Relaxed structures from a DFT study of these cases:
- bulk polar (Pca21) ZrO2; stress-free
- bulk NiAs-type MoN; stress-free
- a shorted capacitor of polar (Pca21) ZrO2 (111) between N-ended MoN(0001) electrodes; 6 cation planes thick, NiAs-type MoN strained to fit the film, abrupt single-domain model

They can include metastable forms, forms that only their symmetry keeps from distorting, and reference structures, such as a clean host or a free molecule. Many lattices were held, and may come from another functional. Learned potentials proposed many of the starting structures, and made any amorphous part.

A periodic stack of film and electrode (21 Mo, 28 N, 48 O and 24 Zr atoms), relaxed in r2SCAN+rVV10 with its third lattice vector free:
121
Lattice="-3.5037 6.2559 0 -7.3049 0 0 3.2138 -2.2526 27.8606" pbc="T T T"
Zr -9.055 3.215 0.071
O -3.36 1.92 0.373
O -8.884 5.243 0.725
O -7.112 2.94 0.83
O -0.536 0.318 1.573
O -4.747 3.547 1.905
O -3.398 0.004 2.075
O -1.93 3.185 2.175
Zr -3.58 1.979 2.699
Zr -7.304 2.067 2.747
O -5.551 1.072 2.772
Zr -8.732 5.239 2.859
Zr -5.203 5.304 2.887
O -7.034 4.073 3.389
O -1.686 1.168 3.691
O -3.259 4.988 3.756
O -4.083 2.422 4.606
O -8.192 5.763 4.887
O -6.878 2.096 5.001
O -5.4 5.286 5.05
Zr -7.064 4.112 5.634
O -1.739 3.229 5.664
Zr -3.534 4.189 5.718
Zr -1.44 1.11 5.787
Zr -5.211 1.174 5.919
O 0.254 -0.063 6.351
O -5.232 3.316 6.68
O -3.23 0.872 6.752
O -7.612 4.579 7.556
O -0.862 1.656 7.827
O -3.079 4.217 7.956
O -5.396 1.156 8.053
Zr 0.223 -0.014 8.609
O -5.238 5.362 8.628
Zr -3.528 0.054 8.697
Zr -4.938 3.241 8.772
Zr -1.401 3.3 8.867
O -3.243 2.065 9.324
O -6.732 3.01 9.722
O -8.742 5.437 9.667
O -0.331 0.478 10.52
O -4.376 3.779 10.779
O -3.069 0.1 10.926
O -1.573 3.253 11.01
Zr -3.273 2.131 11.57
Zr -4.906 -0.913 11.724
O -5.25 1.213 11.678
Zr -7.041 2.186 11.664
Zr -1.393 -0.829 11.876
O -6.707 4.201 12.298
O -2.911 5.081 12.583
O -1.415 1.299 12.705
O -3.898 2.692 13.428
O -4.182 -0.262 13.727
O -6.583 2.325 13.904
O -1.577 -0.861 14.025
O -1.368 3.495 14.377
Zr -6.821 4.33 14.592
Zr -3.182 4.318 14.598
Zr -4.987 1.281 14.668
O 0.681 0.068 14.764
Zr -0.956 1.255 14.76
O -2.971 1.614 15.549
O -4.979 3.393 15.578
N -3.524 -1.019 16.766
N -0.935 -0.082 16.818
N -0.299 2.529 16.78
N -2.424 4.339 16.808
N -5.516 0.839 16.852
N -2.954 1.659 16.907
N -4.988 3.454 16.931
Mo -1.985 -1.275 18.131
Mo 0.657 -0.393 18.087
Mo -1.371 1.382 18.142
Mo -8.121 4.056 18.063
Mo -4.026 0.463 18.152
Mo -6.077 2.267 18.164
Mo -3.423 3.179 18.181
N -3.538 -1.034 19.518
N -0.891 -0.117 19.519
N -0.336 2.586 19.542
N -4.998 3.479 19.546
N -2.339 4.377 19.515
N -5.592 0.77 19.557
N -2.952 1.66 19.565
Mo 0.627 -0.426 21.039
Mo -4.027 0.443 21.047
Mo -1.385 1.358 21.038
Mo -6.073 2.314 21.043
Mo -8.084 4.096 21.036
Mo -1.971 -1.289 21.062
Mo -3.427 3.212 21.052
N -0.444 -1.58 22.545
N -5.103 -0.694 22.536
N -2.453 0.199 22.539
N 0.173 1.089 22.492
N -4.495 1.994 22.505
N -1.855 2.885 22.494
N -6.541 3.808 22.53
Mo 0.64 -0.41 23.939
Mo -4 0.5 23.947
Mo -1.374 1.398 23.939
Mo -6.084 2.285 23.914
Mo -3.417 3.186 23.933
Mo -0.797 4.062 23.947
Mo -1.98 -1.281 24.011
N 0.202 1.082 25.141
N -5.108 -0.682 25.244
N -4.515 2.002 25.2
N -1.861 2.891 25.173
N -6.572 3.756 25.248
N -0.416 -1.616 25.288
N -2.462 0.262 25.257
O -4.551 2.063 26.523
O 2.129 -0.695 26.595
O -0.238 1.943 27.331
O -2.445 -1.08 27.474
Zr -0.278 3.895 27.522
Zr -0.629 -2.221 27.64
Zr -2.047 0.915 27.707
O -2.404 3.05 27.762
